Relaxed structures from a DFT study of the aqueous cleavage of the Si-N bond of Si(NH2)3-NHSi(CH3)3 (a cluster model of SiCN) by OH⁻; 3 further explicit waters

They can include metastable forms and fragments. Learned potentials proposed many of the starting structures.

The reactants' complex (3 C, 23 H, 4 N, 4 O and 2 Si atoms, charge -1, singlet), relaxed in B3LYP-D4 in a continuum of water:
36
pbc="F F F"
C -2.379 -1.401 2.086
Si -0.769 -0.522 1.696
C -0.713 1.101 2.629
C 0.655 -1.617 2.228
N -0.652 -0.154 -0.003
Si -0.136 -1.118 -1.317
N -0.764 -2.691 -1.021
N 1.575 -1.343 -1.518
N -0.586 -0.219 -2.739
O 1.523 2.838 -0.482
O 2.922 0.664 0.119
O -1.059 2.911 -0.459
O 1.243 2.011 -3.01
H -2.451 -2.357 1.541
H -3.245 -0.782 1.796
H -2.462 -1.62 3.164
H 0.225 1.643 2.428
H -1.552 1.755 2.342
H -0.78 0.924 3.716
H 0.663 -2.562 1.662
H 1.622 -1.115 2.066
H 0.572 -1.865 3.3
H -0.793 0.838 -0.22
H -1.719 -2.811 -0.692
H -0.474 -3.48 -1.594
H 1.989 -2.222 -1.214
H 2.006 -1.042 -2.391
H -1.529 0.17 -2.751
H -0.412 -0.67 -3.638
H -0.036 2.936 -0.462
H 2.417 1.51 -0.087
H 2.455 -0.031 -0.399
H 1.971 3.691 -0.403
H -1.309 3.014 -1.389
H 0.604 1.266 -2.909
H 1.38 2.351 -2.075

The products' complex (3 C, 23 H, 4 N, 4 O and 2 Si atoms, charge -1, singlet), relaxed in B3LYP-D4 in a continuum of water:
36
pbc="F F F"
C -4.213 -0.144 -1.032
Si -2.75 -1.018 -0.247
C -1.502 -1.452 -1.57
C -3.356 -2.545 0.648
N -1.919 -0.024 0.926
Si 1.736 1.511 0.064
N 1.672 0.58 -1.395
N 3.073 2.606 -0.271
N 0.148 2.229 0.139
O 5.301 0.87 -0.468
O 4.151 -0.725 1.556
O 2.042 0.782 1.458
O 0.388 -1.246 2.04
H -4.956 0.145 -0.269
H -3.892 0.772 -1.555
H -4.719 -0.795 -1.765
H -1.183 -0.549 -2.117
H -1.939 -2.149 -2.304
H -0.607 -1.927 -1.137
H -4.031 -2.271 1.477
H -2.515 -3.118 1.072
H -3.915 -3.208 -0.034
H -1.338 0.746 0.565
H 0.904 -0.076 -1.517
H 2.536 0.16 -1.734
H 3.346 3.206 0.509
H 2.973 3.195 -1.099
H -0.158 2.773 -0.667
H -0.081 2.744 0.988
H 4.553 1.527 -0.462
H 3.869 -1.6 1.254
H 5.017 0.221 0.214
H -2.484 0.331 1.699
H 3.309 -0.147 1.517
H 1.02 -0.498 1.832
H -0.475 -0.908 1.684

An intermediate (3 C, 23 H, 4 N, 4 O and 2 Si atoms, charge -1, singlet), relaxed in B3LYP-D4 in a continuum of water:
36
pbc="F F F"
C 1.284 -1.85 2.216
Si 1.608 -0.227 1.328
C 3.045 -0.461 0.141
C 2.111 1.039 2.621
N 0.186 0.413 0.559
Si -0.569 0.002 -0.996
N -2.264 -0.568 -0.965
N 0.329 0.083 -2.537
N -1.2 1.767 -1.169
O -0.008 -1.711 -0.875
O -2.322 -0.482 1.83
O -2.798 2.346 0.94
O -1.524 -0.533 -4.488
H 1.034 -2.668 1.522
H 2.18 -2.156 2.783
H 0.452 -1.747 2.933
H 2.815 -1.211 -0.631
H 3.287 0.487 -0.369
H 3.947 -0.794 0.683
H 3.01 0.709 3.169
H 2.339 2.015 2.159
H 1.306 1.196 3.359
H 0.027 1.384 0.825
H -2.987 0.063 -1.307
H -2.437 -1.503 -1.328
H 1.086 -0.589 -2.651
H 0.661 1.006 -2.813
H -0.441 2.452 -1.195
H -1.721 1.912 -2.037
H -0.374 -2.159 -0.102
H -1.38 -0.21 1.764
H -2.504 -0.612 0.855
H -2.202 2.155 0.129
H -2.788 1.497 1.419
H -0.85 -0.316 -3.77
H -2.337 -0.73 -3.998

An intermediate (3 C, 23 H, 4 N, 4 O and 2 Si atoms, charge -1, singlet), relaxed in B3LYP-D4 in a continuum of water:
36
pbc="F F F"
C -2.31 -0.253 -0.556
Si -0.651 -0.533 -1.361
C -0.55 0.385 -2.985
C -0.359 -2.354 -1.643
N 0.613 0.152 -0.282
Si 1.626 -0.779 1.357
N 0.047 -1.265 1.972
N 2.491 -1.696 0.155
N 2.198 0.835 1.712
O 2.446 -1.522 2.721
O -0.468 2.642 0.666
O -1.257 1.161 2.725
O -2.133 3.612 -1.044
H -2.429 -0.813 0.384
H -2.473 0.814 -0.342
H -3.103 -0.587 -1.246
H -1.309 0.011 -3.691
H 0.441 0.253 -3.45
H -0.718 1.466 -2.843
H 0.591 -2.543 -2.17
H -0.35 -2.923 -0.7
H -1.174 -2.749 -2.273
H -0.806 0.3 2.528
H 0.093 -1.939 2.736
H -0.652 -1.593 1.312
H 2.947 -2.554 0.453
H 2.188 -1.773 -0.81
H 1.682 1.651 1.395
H 2.536 0.993 2.658
H 1.407 0.441 -0.862
H -1.959 3.138 -1.869
H 0.235 1.057 0.088
H -1.454 3.231 -0.372
H -0.962 1.757 1.968
H 3.394 -1.337 2.744
H 0.18 3.314 0.923
